Relaxed structures: Nb6PdGa

In Nb6PdGa, every Pd atom was replaced by Al, Ni or Rh. Each began in the structure of Nb6PdGa, and the atoms and the lattice relaxed within its symmetry.

Nb6PdGa (Pm-3), relaxed in SOGGA (VASP):
{"group": "Pm-3", "cell": {"a": 5.109}, "sites": [["Ga", "1b", 0.5, 0.5, 0.5], ["Nb", "6f", 0, 0.5, 0.2465], ["Pd", "1a", 0, 0, 0]]}

Nb6PdGa (Pm-3), relaxed in HSE03 (our DFT code):
{"group": "Pm-3", "cell": {"a": 5.156}, "sites": [["Ga", "1b", 0.5, 0.5, 0.5], ["Nb", "6f", 0, 0.5, 0.2467], ["Pd", "1a", 0, 0, 0]]}

Nb6AlGa (Pm-3), relaxed in SOGGA (VASP):
{"group": "Pm-3", "cell": {"a": 5.116}, "sites": [["Al", "1a", 0, 0, 0], ["Ga", "1b", 0.5, 0.5, 0.5], ["Nb", "6f", 0, 0.5, 0.2473]]}

Nb6AlGa (Pm-3), relaxed in HSE03 (our DFT code):
{"group": "Pm-3", "cell": {"a": 5.157}, "sites": [["Al", "1a", 0, 0, 0], ["Ga", "1b", 0.5, 0.5, 0.5], ["Nb", "6f", 0, 0.5, 0.2447]]}

Nb6NiGa (Pm-3), relaxed in SOGGA (VASP):
{"group": "Pm-3", "cell": {"a": 5.058}, "sites": [["Ga", "1b", 0.5, 0.5, 0.5], ["Nb", "6f", 0, 0.5, 0.2436], ["Ni", "1a", 0, 0, 0]]}

Nb6NiGa (Pm-3), relaxed in HSE03 (our DFT code):
{"group": "Pm-3", "cell": {"a": 5.101}, "sites": [["Ga", "1b", 0.5, 0.5, 0.5], ["Nb", "6f", 0, 0.5, 0.243], ["Ni", "1a", 0, 0, 0]]}

Nb6NiGa (Pm-3), relaxed in HSE06 (our DFT code):
{"group": "Pm-3", "cell": {"a": 5.095}, "sites": [["Ga", "1b", 0.5, 0.5, 0.5], ["Nb", "6f", 0, 0.5, 0.2422], ["Ni", "1a", 0, 0, 0]]}

Nb6RhGa (Pm-3), relaxed in PBEsol (our DFT code):
{"group": "Pm-3", "cell": {"a": 5.112}, "sites": [["Ga", "1b", 0.5, 0.5, 0.5], ["Nb", "6f", 0, 0.5, 0.2455], ["Rh", "1a", 0, 0, 0]]}

Nb6RhGa (Pm-3), relaxed in SOGGA (VASP):
{"group": "Pm-3", "cell": {"a": 5.096}, "sites": [["Ga", "1b", 0.5, 0.5, 0.5], ["Nb", "6f", 0, 0.5, 0.2456], ["Rh", "1a", 0, 0, 0]]}

Nb6RhGa (Pm-3), relaxed in HSE03 (our DFT code):
{"group": "Pm-3", "cell": {"a": 5.139}, "sites": [["Ga", "1b", 0.5, 0.5, 0.5], ["Nb", "6f", 0, 0.5, 0.2462], ["Rh", "1a", 0, 0, 0]]}

Nb6RhGa (Pm-3), relaxed in HSE06 (our DFT code):
{"group": "Pm-3", "cell": {"a": 5.136}, "sites": [["Ga", "1b", 0.5, 0.5, 0.5], ["Nb", "6f", 0, 0.5, 0.2463], ["Rh", "1a", 0, 0, 0]]}
